Relaxed structures from a DFT study of the Σ43 (761)[-111] symmetric tilt grain boundary in fcc Cu

They can include metastable forms and reference structures, such as a clean host or a free molecule. Learned potentials proposed many of the starting structures, and made any amorphous part.

One form of the boundary (Cu130), relaxed in r2SCAN:
130
Lattice="6.1932 0 0 2.0644 9.5723 0 0 0 25.4093" pbc="T T T"
Cu 4.178 5.787 0.103
Cu 2.094 7.215 0.262
Cu 6.187 8.659 0.39
Cu 2.021 0.528 0.532
Cu 6.138 1.985 0.644
Cu 4.092 3.45 0.797
Cu 2.147 4.937 1.313
Cu 6.249 6.381 1.44
Cu 4.128 7.785 1.618
Cu 2.017 9.217 1.726
Cu 4.054 1.1 1.818
Cu 1.983 2.571 1.959
Cu 6.172 4.048 2.085
Cu 4.245 5.547 2.745
Cu 2.097 6.939 2.859
Cu 1.982 0.243 3.037
Cu 6.154 8.388 2.95
Cu 6.087 1.703 3.096
Cu 4.01 3.177 3.184
Cu 2.242 4.773 4.121
Cu 6.288 6.207 4.136
Cu 4.108 7.574 4.236
Cu 4.018 0.901 4.313
Cu 1.987 9.006 4.281
Cu 1.919 2.357 4.354
Cu 6.062 3.841 4.397
Cu 3.932 3.11 5.549
Cu 1.968 0.137 5.561
Cu 6.058 1.606 5.556
Cu 4.317 5.481 5.588
Cu 2.089 6.824 5.579
Cu 6.14 8.266 5.569
Cu 1.927 2.373 6.747
Cu 6.081 3.856 6.69
Cu 4.022 0.919 6.804
Cu 1.99 9.026 6.846
Cu 4.111 7.594 6.906
Cu 6.282 6.219 7.029
Cu 2.228 4.784 7.064
Cu 4.03 3.209 7.914
Cu 6.096 1.736 8.015
Cu 1.987 0.277 8.084
Cu 6.159 8.421 8.18
Cu 2.096 6.975 8.281
Cu 4.231 5.576 8.408
Cu 6.181 4.093 9.01
Cu 1.993 2.619 9.143
Cu 4.061 1.144 9.297
Cu 2.023 9.262 9.397
Cu 4.131 7.829 9.511
Cu 6.244 6.419 9.693
Cu 2.136 4.975 9.828
Cu 4.096 3.496 10.311
Cu 6.144 2.035 10.467
Cu 2.028 0.58 10.585
Cu 6.193 8.708 10.731
Cu 2.095 7.262 10.861
Cu 4.172 5.83 11.023
Cu 6.174 4.374 11.441
Cu 2.026 2.92 11.594
Cu 4.103 1.471 11.785
Cu 6.197 0.027 11.912
Cu 4.16 8.152 12.037
Cu 6.233 6.696 12.227
Cu 2.077 5.239 12.38
Cu 4.08 3.785 12.808
Cu 6.164 2.358 12.967
Cu 2.071 0.913 13.095
Cu 6.237 9.044 13.236
Cu 2.119 7.588 13.349
Cu 4.165 6.123 13.501
Cu 6.111 4.635 14.017
Cu 2.009 3.192 14.145
Cu 4.13 1.787 14.322
Cu 6.24 0.355 14.431
Cu 4.204 8.472 14.523
Cu 6.275 7.001 14.664
Cu 2.086 5.524 14.79
Cu 4.013 4.025 15.45
Cu 6.161 2.633 15.564
Cu 2.103 1.185 15.655
Cu 6.276 9.329 15.742
Cu 2.17 7.869 15.801
Cu 4.248 6.395 15.889
Cu 1.97 3.365 16.841
Cu 6.015 4.799 16.826
Cu 4.149 1.999 16.94
Cu 6.271 0.566 16.986
Cu 4.24 8.671 17.018
Cu 2.195 5.731 17.101
Cu 6.339 7.216 17.059
Cu 2.117 1.306 18.274
Cu 6.168 2.748 18.284
Cu 3.941 4.091 18.293
Cu 4.325 6.462 18.253
Cu 2.2 7.966 18.26
Cu 6.29 9.435 18.265
Cu 2.177 5.716 19.395
Cu 6.331 7.199 19.452
Cu 4.236 8.654 19.509
Cu 6.267 0.546 19.551
Cu 4.147 1.978 19.61
Cu 1.976 3.353 19.734
Cu 6.03 4.788 19.768
Cu 4.228 6.364 20.619
Cu 2.161 7.836 20.72
Cu 6.27 9.295 20.788
Cu 2.099 1.151 20.885
Cu 6.161 2.597 20.986
Cu 4.026 3.997 21.113
Cu 2.077 5.479 21.715
Cu 6.264 6.953 21.848
Cu 4.197 8.428 22.002
Cu 6.234 0.31 22.101
Cu 4.127 1.743 22.216
Cu 2.013 3.153 22.398
Cu 6.122 4.597 22.532
Cu 4.161 6.077 23.016
Cu 2.113 7.537 23.172
Cu 6.23 8.993 23.29
Cu 2.065 0.864 23.436
Cu 6.163 2.31 23.566
Cu 4.085 3.742 23.727
Cu 2.083 5.198 24.146
Cu 6.232 6.652 24.299
Cu 4.154 8.101 24.49
Cu 2.061 9.545 24.616
Cu 4.097 1.42 24.742
Cu 2.024 2.876 24.931
Cu 6.181 4.333 25.084

One form of the boundary (Cu120), relaxed in r2SCAN:
120
Lattice="6.1932 0 0 2.0644 9.5723 0 0 0 23.5595" pbc="T T T"
Cu 4.109 0.365 0.013
Cu 1.976 1.776 0.161
Cu 6.093 3.235 0.279
Cu 4.112 4.713 0.587
Cu 2.16 6.202 0.984
Cu 6.273 7.657 1.105
Cu 4.135 9.058 1.261
Cu 6.121 0.915 1.364
Cu 4.013 2.358 1.469
Cu 1.963 3.819 1.692
Cu 6.206 5.324 1.873
Cu 4.23 6.792 2.381
Cu 2.103 8.209 2.503
Cu 4.081 0.074 2.598
Cu 1.949 1.488 2.7
Cu 6.05 2.948 2.775
Cu 4.008 4.416 2.944
Cu 2.185 5.981 3.683
Cu 6.273 7.426 3.746
Cu 6.093 0.666 3.941
Cu 4.106 8.81 3.877
Cu 3.975 2.119 3.993
Cu 1.877 3.567 4.084
Cu 6.059 5.057 4.174
Cu 1.926 1.325 5.246
Cu 4.287 6.668 5.16
Cu 2.082 8.024 5.19
Cu 6.122 9.464 5.219
Cu 5.999 2.788 5.262
Cu 3.873 4.291 5.294
Cu 6.083 0.603 6.527
Cu 3.961 2.064 6.509
Cu 1.844 3.521 6.482
Cu 5.98 5.011 6.453
Cu 2.219 5.946 6.617
Cu 6.282 7.385 6.61
Cu 4.095 8.745 6.552
Cu 3.928 4.318 7.648
Cu 6.018 2.842 7.745
Cu 1.934 1.382 7.79
Cu 2.094 8.092 7.929
Cu 6.131 9.535 7.86
Cu 4.257 6.699 8.016
Cu 6.143 5.168 8.736
Cu 1.919 3.67 8.879
Cu 3.994 2.218 9.033
Cu 6.107 0.772 9.113
Cu 4.121 8.915 9.199
Cu 6.27 7.522 9.35
Cu 2.166 6.07 9.456
Cu 4.068 4.556 9.996
Cu 6.076 3.083 10.231
Cu 1.963 1.621 10.331
Cu 4.096 0.205 10.459
Cu 2.112 8.344 10.566
Cu 4.224 6.918 10.697
Cu 6.237 5.464 11.076
Cu 1.994 3.96 11.272
Cu 4.027 2.503 11.56
Cu 6.134 1.067 11.683
Cu 4.148 9.208 11.792
Cu 6.282 7.797 11.94
Cu 2.165 6.337 12.059
Cu 4.145 4.859 12.366
Cu 6.098 3.37 12.764
Cu 1.985 1.915 12.884
Cu 4.123 0.514 13.041
Cu 2.136 8.657 13.143
Cu 4.245 7.214 13.248
Cu 6.295 5.753 13.472
Cu 2.052 4.249 13.652
Cu 4.027 2.78 14.16
Cu 6.155 1.364 14.283
Cu 4.176 9.499 14.378
Cu 6.309 8.084 14.48
Cu 2.208 6.624 14.555
Cu 4.249 5.156 14.724
Cu 1.984 2.146 15.526
Cu 6.073 3.591 15.463
Cu 4.152 0.762 15.657
Cu 2.165 8.906 15.721
Cu 4.283 7.453 15.773
Cu 6.38 6.006 15.864
Cu 2.199 4.515 15.954
Cu 3.97 2.905 16.94
Cu 2.136 0.109 16.998
Cu 6.176 1.549 16.97
Cu 2.259 6.784 17.041
Cu 6.331 8.247 17.025
Cu 4.384 5.282 17.074
Cu 2.278 4.561 18.233
Cu 4.163 0.827 18.331
Cu 6.414 6.051 18.262
Cu 4.296 7.509 18.289
Cu 2.175 8.969 18.307
Cu 1.975 2.187 18.39
Cu 6.038 3.626 18.396
Cu 4.33 5.254 19.427
Cu 2.24 6.731 19.525
Cu 2.126 0.037 19.64
Cu 6.324 8.19 19.57
Cu 6.164 1.48 19.709
Cu 4.001 2.874 19.796
Cu 2.114 4.404 20.516
Cu 6.338 5.902 20.659
Cu 4.264 7.354 20.813
Cu 2.15 8.801 20.892
Cu 4.137 0.657 20.979
Cu 1.987 2.05 21.13
Cu 6.092 3.502 21.235
Cu 4.189 5.017 21.776
Cu 2.182 6.49 22.011
Cu 6.295 7.952 22.111
Cu 4.162 9.367 22.239
Cu 6.146 1.228 22.346
Cu 4.034 2.654 22.476
Cu 2.02 4.108 22.856
Cu 6.264 5.612 23.052
Cu 4.231 7.069 23.339
Cu 2.124 8.506 23.463

One form of the boundary (Cu124), relaxed in r2SCAN:
124
Lattice="6.1932 0 0 2.0644 9.5723 0 0 0 24.3411" pbc="T T T"
Cu 4.054 5.924 0.089
Cu 1.961 7.339 0.349
Cu 6.153 8.818 0.511
Cu 2.105 0.754 0.721
Cu 6.297 2.233 0.884
Cu 4.203 3.648 1.144
Cu 2.051 5.04 1.319
Cu 6.096 6.47 1.463
Cu 4.033 7.908 1.679
Cu 2.031 9.39 1.824
Cu 4.179 1.314 1.991
Cu 2.189 2.777 2.381
Cu 6.24 4.211 2.525
Cu 4.078 5.586 2.7
Cu 1.959 7.004 2.849
Cu 6.101 8.472 2.96
Cu 2.024 0.399 3.13
Cu 6.257 1.897 3.287
Cu 4.246 3.342 3.813
Cu 2.076 4.73 3.958
Cu 6.11 6.166 4.063
Cu 4.015 7.589 4.17
Cu 1.965 9.055 4.244
Cu 4.058 0.969 4.354
Cu 2.237 2.539 5.157
Cu 6.274 3.97 5.226
Cu 4.081 5.329 5.353
Cu 1.956 6.758 5.414
Cu 1.933 0.119 5.509
Cu 6.069 8.231 5.452
Cu 6.092 1.602 5.569
Cu 3.943 0.86 6.701
Cu 4.315 3.234 6.701
Cu 2.07 4.553 6.701
Cu 6.111 6.003 6.701
Cu 4.01 7.453 6.701
Cu 1.926 8.921 6.701
Cu 6.092 1.602 7.834
Cu 1.933 0.119 7.894
Cu 4.081 5.329 8.05
Cu 1.956 6.758 7.989
Cu 6.069 8.231 7.951
Cu 2.237 2.539 8.246
Cu 6.274 3.97 8.177
Cu 4.058 0.969 9.049
Cu 4.015 7.589 9.233
Cu 1.965 9.055 9.159
Cu 6.11 6.166 9.34
Cu 2.076 4.73 9.445
Cu 4.246 3.342 9.589
Cu 6.257 1.897 10.116
Cu 2.024 0.399 10.273
Cu 6.101 8.472 10.443
Cu 1.959 7.004 10.554
Cu 4.078 5.586 10.702
Cu 6.24 4.211 10.878
Cu 2.189 2.777 11.022
Cu 4.179 1.314 11.412
Cu 2.031 9.39 11.579
Cu 4.033 7.908 11.723
Cu 6.096 6.47 11.939
Cu 2.051 5.04 12.084
Cu 4.203 3.648 12.259
Cu 6.297 2.233 12.519
Cu 2.105 0.754 12.681
Cu 6.153 8.818 12.892
Cu 1.961 7.339 13.054
Cu 4.054 5.924 13.314
Cu 6.206 4.532 13.49
Cu 2.161 3.102 13.634
Cu 4.224 1.665 13.85
Cu 6.227 0.182 13.994
Cu 4.078 8.258 14.161
Cu 6.069 6.796 14.551
Cu 2.017 5.361 14.696
Cu 4.179 3.987 14.871
Cu 6.299 2.569 15.019
Cu 2.156 1.1 15.13
Cu 6.234 9.173 15.3
Cu 2.001 7.675 15.457
Cu 4.011 6.23 15.984
Cu 6.181 4.842 16.128
Cu 2.148 3.406 16.234
Cu 4.243 1.983 16.341
Cu 6.292 0.517 16.414
Cu 4.2 8.604 16.524
Cu 6.021 7.033 17.327
Cu 1.983 5.602 17.397
Cu 4.177 4.243 17.524
Cu 2.188 1.341 17.622
Cu 6.301 2.814 17.584
Cu 2.165 7.97 17.74
Cu 6.325 9.453 17.679
Cu 6.331 0.651 18.872
Cu 4.247 2.119 18.872
Cu 2.147 3.569 18.872
Cu 6.187 5.02 18.872
Cu 3.943 6.338 18.872
Cu 4.315 8.713 18.872
Cu 2.165 7.97 20.004
Cu 2.188 1.341 20.121
Cu 6.325 9.453 20.065
Cu 6.301 2.814 20.159
Cu 4.177 4.243 20.22
Cu 1.983 5.602 20.347
Cu 6.021 7.033 20.416
Cu 4.2 8.604 21.22
Cu 6.292 0.517 21.33
Cu 4.243 1.983 21.403
Cu 2.148 3.406 21.51
Cu 6.181 4.842 21.615
Cu 4.011 6.23 21.76
Cu 2.001 7.675 22.287
Cu 6.234 9.173 22.444
Cu 2.156 1.1 22.614
Cu 6.299 2.569 22.725
Cu 4.179 3.987 22.873
Cu 2.017 5.361 23.048
Cu 6.069 6.796 23.193
Cu 4.078 8.258 23.583
Cu 6.227 0.182 23.75
Cu 4.224 1.665 23.894
Cu 2.161 3.102 24.11
Cu 6.206 4.532 24.254

One form of the boundary (Cu238), relaxed in r2SCAN:
238
Lattice="12.3864 0 0 -4.1288 9.5723 0 0 0 23.3295" pbc="T T T"
Cu 4.082 0.183 0.057
Cu 10.288 0.159 0.056
Cu 1.961 1.615 0.145
Cu 8.159 1.587 0.166
Cu -0.11 3.073 0.229
Cu 6.062 3.051 0.299
Cu 4.085 4.55 0.503
Cu 10.24 4.52 0.472
Cu 2.149 6.058 1.018
Cu 8.372 6.05 1.141
Cu 0.065 7.512 1.162
Cu 6.246 7.459 1.222
Cu -2.093 8.908 1.307
Cu 4.114 8.9 1.3
Cu 6.103 0.748 1.387
Cu -0.092 0.767 1.375
Cu 10.187 2.202 1.447
Cu 3.985 2.211 1.458
Cu 1.93 3.679 1.542
Cu 8.075 3.654 1.584
Cu -0.075 5.155 1.714
Cu 6.327 5.259 2.461
Cu -1.929 6.714 2.522
Cu 4.207 6.69 2.45
Cu 2.077 8.081 2.563
Cu 8.256 8.1 2.596
Cu -0.075 9.534 2.63
Cu 6.121 9.521 2.645
Cu 1.925 1.402 2.675
Cu 8.126 1.39 2.693
Cu 5.999 2.83 2.74
Cu -0.174 2.863 2.71
Cu 3.972 4.327 2.82
Cu 10.086 4.33 2.799
Cu -0.115 0.649 3.94
Cu 6.082 0.603 3.944
Cu 3.954 2.076 3.95
Cu 10.153 2.096 3.949
Cu 2.224 5.955 3.897
Cu 8.414 5.98 3.915
Cu 6.212 7.322 3.923
Cu 0.088 7.403 3.905
Cu 4.082 8.741 3.934
Cu -2.109 8.784 3.93
Cu 1.858 3.552 3.957
Cu 7.978 3.589 3.962
Cu -0.229 5.031 3.976
Cu 3.944 4.309 5.117
Cu 10.062 4.319 5.137
Cu 1.921 1.376 5.212
Cu 8.121 1.371 5.201
Cu -0.184 2.839 5.191
Cu 5.988 2.812 5.172
Cu -0.08 9.502 5.244
Cu 6.117 9.499 5.233
Cu -1.913 6.703 5.31
Cu 2.068 8.049 5.293
Cu 8.254 8.08 5.264
Cu 6.338 5.245 5.354
Cu 4.205 6.674 5.382
Cu -0.121 5.104 6.237
Cu 8.046 3.624 6.342
Cu 3.975 2.165 6.44
Cu 10.176 2.164 6.45
Cu 1.908 3.631 6.371
Cu -0.1 0.726 6.508
Cu 6.096 0.702 6.498
Cu 6.24 7.417 6.64
Cu -2.099 8.864 6.567
Cu 4.105 8.857 6.574
Cu 8.386 6.022 6.702
Cu 0.067 7.469 6.704
Cu 2.153 6.015 6.832
Cu 4.067 4.49 7.426
Cu 10.207 4.461 7.467
Cu 6.047 2.99 7.61
Cu 8.151 1.534 7.726
Cu 1.952 1.556 7.745
Cu -0.123 3.014 7.673
Cu 4.075 0.125 7.827
Cu 10.28 0.103 7.824
Cu 8.278 8.247 7.904
Cu 2.097 8.258 7.938
Cu -1.973 6.836 8.034
Cu 4.209 6.835 8.073
Cu 6.281 5.386 8.156
Cu 0.026 5.379 8.525
Cu 8.157 3.846 8.711
Cu 1.985 3.885 8.812
Cu 4.019 2.415 8.931
Cu 6.126 0.958 9.046
Cu 10.223 2.399 8.957
Cu -0.062 0.97 9.066
Cu -2.067 9.114 9.153
Cu 4.142 9.099 9.164
Cu 0.071 7.707 9.304
Cu 6.263 7.662 9.263
Cu 8.345 6.222 9.369
Cu 2.155 6.248 9.469
Cu 4.126 4.758 9.791
Cu 10.315 4.753 9.799
Cu 6.099 3.266 10.085
Cu -0.085 3.292 10.177
Cu 1.988 1.846 10.282
Cu 8.182 1.804 10.25
Cu 4.108 0.41 10.384
Cu 10.317 0.392 10.394
Cu 2.125 8.548 10.507
Cu 8.311 8.536 10.484
Cu -1.972 7.11 10.602
Cu 4.23 7.096 10.629
Cu 6.268 5.63 10.748
Cu 0.084 5.663 10.882
Cu 8.218 4.131 11.074
Cu 1.986 4.138 11.368
Cu 4.047 2.684 11.466
Cu 10.236 2.682 11.503
Cu -0.026 1.269 11.636
Cu 6.155 1.255 11.604
Cu -2.031 9.414 11.721
Cu 4.175 9.39 11.721
Cu 0.099 7.985 11.831
Cu 6.297 7.957 11.81
Cu 8.368 6.499 11.894
Cu 2.196 6.522 11.964
Cu -1.982 5.052 12.137
Cu 4.173 5.022 12.168
Cu 6.108 3.514 12.683
Cu 8.193 2.061 12.827
Cu -0.114 3.522 12.806
Cu 2.012 2.113 12.887
Cu 4.144 0.672 12.965
Cu 10.351 0.664 12.972
Cu 8.35 8.805 13.04
Cu -1.929 7.37 13.111
Cu 4.272 7.362 13.122
Cu 2.154 8.824 13.052
Cu 0.183 5.918 13.249
Cu 6.328 5.894 13.206
Cu 8.333 4.417 13.379
Cu 4.051 2.882 14.115
Cu 1.931 4.313 14.126
Cu 6.181 1.491 14.228
Cu 10.186 2.858 14.187
Cu 8.332 0.038 14.294
Cu 2.136 0.052 14.309
Cu 0.001 1.472 14.261
Cu 6.332 8.17 14.34
Cu 2.259 6.742 14.405
Cu 8.432 6.71 14.374
Cu 0.132 8.182 14.358
Cu -1.829 5.242 14.464
Cu 4.285 5.245 14.485
Cu 4.175 0.831 15.599
Cu 10.367 0.789 15.595
Cu 2.046 2.25 15.588
Cu 8.17 2.169 15.569
Cu -0.156 3.592 15.58
Cu 6.033 3.617 15.561
Cu 8.486 4.541 15.641
Cu 0.279 5.983 15.627
Cu 6.399 6.02 15.622
Cu -1.895 7.476 15.614
Cu 4.304 7.496 15.615
Cu 8.372 8.923 15.605
Cu 2.176 8.969 15.609
Cu -1.804 5.253 16.802
Cu 4.313 5.264 16.782
Cu 2.27 6.76 16.837
Cu 2.141 0.074 16.898
Cu 8.337 0.071 16.909
Cu 0.004 1.492 16.929
Cu 8.441 6.734 16.855
Cu 0.137 8.201 16.866
Cu 6.337 8.196 16.877
Cu 6.19 1.524 16.957
Cu 4.052 2.899 17.047
Cu 10.171 2.869 16.975
Cu 1.92 4.327 17.018
Cu 8.378 4.468 17.902
Cu 0.211 5.948 18.007
Cu 6.35 5.942 18.035
Cu -1.918 7.408 18.114
Cu 4.283 7.407 18.105
Cu 4.152 0.715 18.238
Cu 10.356 0.708 18.232
Cu 8.357 8.846 18.173
Cu 2.162 8.871 18.163
Cu 2.017 2.156 18.304
Cu 8.191 2.103 18.369
Cu -0.129 3.55 18.367
Cu 6.104 3.558 18.497
Cu -1.949 5.111 19.131
Cu 4.191 5.082 19.091
Cu 2.21 6.582 19.275
Cu 8.381 6.558 19.337
Cu 0.107 8.039 19.391
Cu 6.306 8.016 19.41
Cu 4.182 9.447 19.492
Cu -2.022 9.47 19.489
Cu -0.02 1.325 19.568
Cu 6.161 1.314 19.603
Cu 4.049 2.738 19.738
Cu 10.231 2.736 19.699
Cu 1.976 4.187 19.82
Cu 8.232 4.193 20.189
Cu 0.101 5.726 20.376
Cu 6.273 5.687 20.476
Cu -1.965 7.173 20.622
Cu 4.238 7.158 20.595
Cu 2.131 8.614 20.711
Cu 8.319 8.602 20.731
Cu 4.115 0.473 20.829
Cu 10.325 0.459 20.818
Cu 1.994 1.91 20.928
Cu 8.187 1.865 20.968
Cu -0.087 3.35 21.034
Cu 6.103 3.324 21.134
Cu -2.057 4.819 21.464
Cu 4.131 4.814 21.456
Cu 2.159 6.306 21.75
Cu 8.343 6.28 21.842
Cu 6.27 7.726 21.947
Cu 0.075 7.768 21.915
Cu 4.15 9.163 22.049
Cu -0.054 1.037 22.148
Cu -2.06 9.18 22.059
Cu 6.132 1.024 22.172
Cu 4.027 2.476 22.294
Cu 10.229 2.463 22.267
Cu 1.99 3.943 22.413
Cu 8.174 3.909 22.547
Cu 0.039 5.441 22.739
Cu 6.272 5.435 23.032
Cu 4.211 6.888 23.13
Cu -1.979 6.89 23.168
Cu 2.103 8.317 23.269
Cu 8.284 8.303 23.301

The cleaved cell (Cu124), relaxed in r2SCAN:
124
Lattice="6.1932 0 0 2.0644 9.5723 0 0 0 37.3411" pbc="T T F"
Cu 6.233 1.482 6.874
Cu 2.065 0.055 7.028
Cu 6.174 8.191 7.212
Cu 2.036 6.724 7.39
Cu 4.11 5.282 7.579
Cu 6.187 3.827 7.725
Cu 2.078 2.403 7.873
Cu 4.13 0.955 8.046
Cu 2.05 9.04 8.234
Cu 4.103 7.595 8.416
Cu 6.163 6.147 8.615
Cu 2.046 4.706 8.799
Cu 4.123 3.267 8.977
Cu 6.193 1.844 9.239
Cu 2.07 0.387 9.43
Cu 6.173 8.499 9.628
Cu 2.023 7.045 9.812
Cu 4.097 5.605 10.019
Cu 6.188 4.183 10.2
Cu 2.092 2.741 10.374
Cu 4.152 1.29 10.567
Cu 2.063 9.4 10.745
Cu 4.093 7.938 10.935
Cu 6.138 6.493 11.182
Cu 2.038 5.052 11.357
Cu 4.144 3.624 11.541
Cu 6.232 2.19 11.72
Cu 2.094 0.736 11.895
Cu 6.182 8.833 12.095
Cu 2.003 7.367 12.281
Cu 4.07 5.934 12.555
Cu 6.179 4.517 12.735
Cu 2.102 3.081 12.893
Cu 4.183 1.637 13.059
Cu 6.221 0.17 13.204
Cu 4.101 8.264 13.384
Cu 6.094 6.8 13.761
Cu 2.012 5.362 13.916
Cu 4.143 3.968 14.096
Cu 6.251 2.541 14.231
Cu 2.131 1.082 14.358
Cu 6.227 9.162 14.524
Cu 2.011 7.675 14.686
Cu 4.022 6.228 15.177
Cu 6.163 4.829 15.332
Cu 2.11 3.393 15.451
Cu 6.269 0.506 15.635
Cu 4.208 1.968 15.555
Cu 4.181 8.595 15.756
Cu 6.025 7.038 16.499
Cu 1.976 5.609 16.581
Cu 4.15 4.243 16.728
Cu 2.159 1.344 16.846
Cu 6.266 2.812 16.795
Cu 6.3 9.456 16.911
Cu 2.138 7.974 16.979
Cu 6.305 0.666 18.094
Cu 4.215 2.133 18.089
Cu 2.115 3.585 18.082
Cu 6.169 5.033 18.069
Cu 3.932 6.357 18.055
Cu 4.29 8.734 18.105
Cu 2.155 8 19.247
Cu 2.161 1.367 19.345
Cu 6.307 9.481 19.299
Cu 6.267 2.837 19.373
Cu 4.15 4.272 19.425
Cu 1.967 5.629 19.545
Cu 6 7.055 19.591
Cu 4.203 8.64 20.453
Cu 6.277 0.551 20.556
Cu 4.21 2.014 20.626
Cu 2.109 3.438 20.72
Cu 6.16 4.876 20.826
Cu 4.006 6.266 20.97
Cu 2.021 7.73 21.532
Cu 6.239 9.219 21.685
Cu 2.135 1.133 21.841
Cu 6.252 2.594 21.948
Cu 4.142 4.02 22.074
Cu 2.004 5.408 22.257
Cu 6.085 6.846 22.405
Cu 4.108 8.317 22.817
Cu 6.228 0.229 22.993
Cu 4.187 1.695 23.134
Cu 2.099 3.135 23.295
Cu 6.175 4.57 23.449
Cu 4.063 5.986 23.622
Cu 2 7.416 23.92
Cu 6.187 8.884 24.104
Cu 2.1 0.79 24.305
Cu 6.234 2.249 24.465
Cu 4.14 3.685 24.632
Cu 2.033 5.105 24.824
Cu 6.13 6.546 24.992
Cu 4.093 7.995 25.251
Cu 2.068 9.46 25.443
Cu 4.16 1.345 25.624
Cu 2.088 2.788 25.822
Cu 6.185 4.23 25.996
Cu 4.092 5.664 26.177
Cu 2.021 7.101 26.394
Cu 6.175 8.558 26.58
Cu 2.072 0.448 26.782
Cu 6.217 1.905 26.97
Cu 4.135 3.348 27.152
Cu 2.047 4.773 27.343
Cu 6.159 6.217 27.515
Cu 4.102 7.662 27.721
Cu 2.057 9.117 27.907
Cu 4.12 1.003 28.1
Cu 2.059 2.431 28.375
Cu 6.184 3.874 28.551
Cu 4.109 5.315 28.738
Cu 2.042 6.76 28.924
Cu 6.172 8.205 29.101
Cu 2.058 0.115 29.297
Cu 6.2 1.564 29.468
Cu 4.128 2.991 29.621
Cu 2.053 4.45 29.777
Cu 6.172 5.895 29.95
Cu 4.112 7.356 30.139
Cu 2.057 8.79 30.312
Cu 4.16 0.643 30.467

The cleaved cell (Cu124), relaxed in r2SCAN:
124
Lattice="6.1932 0 0 2.0644 9.5723 0 0 0 37.3411" pbc="T T F"
Cu 2.076 8.747 6.45
Cu 4.109 7.316 6.603
Cu 6.167 5.884 6.785
Cu 2.045 4.427 6.959
Cu 4.123 2.982 7.142
Cu 6.188 1.518 7.296
Cu 2.058 0.086 7.447
Cu 6.168 8.21 7.628
Cu 2.03 6.733 7.815
Cu 4.106 5.292 8.002
Cu 6.181 3.845 8.173
Cu 2.058 2.402 8.357
Cu 4.115 0.955 8.539
Cu 2.036 9.097 8.815
Cu 4.102 7.638 9.01
Cu 6.157 6.191 9.216
Cu 2.041 4.747 9.39
Cu 4.126 3.304 9.572
Cu 6.202 1.875 9.758
Cu 2.075 0.424 9.938
Cu 6.175 8.537 10.146
Cu 2.022 7.078 10.337
Cu 4.09 5.634 10.55
Cu 6.178 4.2 10.728
Cu 2.076 2.759 10.902
Cu 4.151 1.31 11.088
Cu 2.068 9.431 11.28
Cu 4.096 7.97 11.476
Cu 6.132 6.519 11.73
Cu 2.029 5.079 11.902
Cu 4.133 3.649 12.086
Cu 6.224 2.217 12.259
Cu 2.095 0.761 12.421
Cu 6.185 8.858 12.624
Cu 2.001 7.39 12.813
Cu 4.063 5.957 13.095
Cu 6.171 4.539 13.269
Cu 2.092 3.104 13.425
Cu 4.18 1.661 13.589
Cu 6.222 0.198 13.734
Cu 4.104 8.289 13.914
Cu 6.089 6.821 14.307
Cu 2.004 5.383 14.461
Cu 4.137 3.99 14.638
Cu 6.246 2.564 14.772
Cu 2.129 1.104 14.885
Cu 6.231 9.188 15.047
Cu 2.015 7.701 15.212
Cu 4.013 6.245 15.732
Cu 6.157 4.849 15.88
Cu 2.104 3.413 15.993
Cu 4.205 1.989 16.095
Cu 6.271 0.526 16.17
Cu 4.19 8.617 16.283
Cu 1.968 5.618 17.149
Cu 6.011 7.046 17.087
Cu 6.264 2.82 17.342
Cu 4.146 4.253 17.278
Cu 2.158 1.353 17.38
Cu 6.303 9.468 17.432
Cu 2.145 7.986 17.503
Cu 6.308 0.663 18.633
Cu 4.214 2.131 18.631
Cu 2.113 3.583 18.625
Cu 6.166 5.03 18.624
Cu 3.932 6.353 18.623
Cu 4.296 8.73 18.631
Cu 2.156 7.985 19.771
Cu 6.31 9.467 19.818
Cu 2.161 1.355 19.878
Cu 6.265 2.822 19.919
Cu 4.148 4.255 19.975
Cu 1.971 5.618 20.11
Cu 6.015 7.047 20.169
Cu 4.199 8.622 20.979
Cu 6.276 0.529 21.096
Cu 4.208 1.989 21.168
Cu 2.107 3.416 21.262
Cu 6.16 4.854 21.368
Cu 4.014 6.251 21.517
Cu 2.024 7.712 22.061
Cu 6.238 9.198 22.204
Cu 2.133 1.112 22.37
Cu 6.25 2.569 22.487
Cu 4.14 3.998 22.609
Cu 2.007 5.393 22.793
Cu 6.091 6.831 22.938
Cu 4.108 8.3 23.344
Cu 6.225 0.205 23.534
Cu 4.183 1.67 23.674
Cu 2.1 3.115 23.826
Cu 6.176 4.551 23.968
Cu 4.067 5.968 24.146
Cu 2.003 7.403 24.454
Cu 6.184 8.867 24.625
Cu 2.095 0.77 24.836
Cu 6.235 2.228 24.999
Cu 4.144 3.663 25.162
Cu 2.036 5.089 25.356
Cu 6.133 6.526 25.521
Cu 4.089 7.974 25.785
Cu 2.06 9.437 26.002
Cu 4.155 1.325 26.164
Cu 2.099 2.775 26.351
Cu 6.19 4.221 26.508
Cu 4.093 5.645 26.687
Cu 2.015 7.084 26.92
Cu 6.167 8.527 27.089
Cu 2.063 0.418 27.308
Cu 6.216 1.886 27.485
Cu 4.135 3.323 27.718
Cu 2.049 4.74 27.91
Cu 6.158 6.181 28.084
Cu 4.09 7.636 28.303
Cu 2.06 9.075 28.535
Cu 4.143 1.01 28.621
Cu 2.091 2.448 28.866
Cu 6.195 3.867 28.992
Cu 4.113 5.323 29.13
Cu 2.029 6.738 29.334
Cu 6.159 8.166 29.524
Cu 2.109 0.107 29.751
Cu 6.243 1.535 29.884
Cu 4.272 0.526 30.891
